Relaxed crystal structures

Rb2Fe4O7 (P-31m), relaxed in r2SCAN+U:
{"group": "P-31m", "cell": {"a": 5.256, "c": 6.977}, "sites": [["Rb", "2c", "1/3", "2/3", 0], ["Fe", "2d", "1/3", "2/3", 0.5], ["Fe", "2e", 0, 0, 0.2704], ["O", "1a", 0, 0, 0], ["O", "6k", 0.347, 0, 0.3404]]}

RbFeO2 (P212121), relaxed in r2SCAN+U:
{"group": "P2_12_12_1", "cell": {"a": 5.736, "b": 5.77, "c": 8.157}, "sites": [["Rb", "4a", 0.0297, 0.2168, 0.13], ["Fe", "4a", 0.0292, 0.2668, 0.6259], ["O", "4a", 0.0864, 0.0458, 0.7881], ["O", "4a", 0.1862, 0.6591, 0.0274]]}

RbAgFe2O4 (P6322), relaxed in r2SCAN+U:
{"group": "P6_322", "cell": {"a": 5.624, "c": 9.294}, "sites": [["Rb", "2b", 0, 0, 0.25], ["Ag", "2d", "1/3", "2/3", 0.75], ["Fe", "4f", "1/3", "2/3", 0.0549], ["O", "2c", "1/3", "2/3", 0.25], ["O", "6g", 0.3665, 0, 0]]}
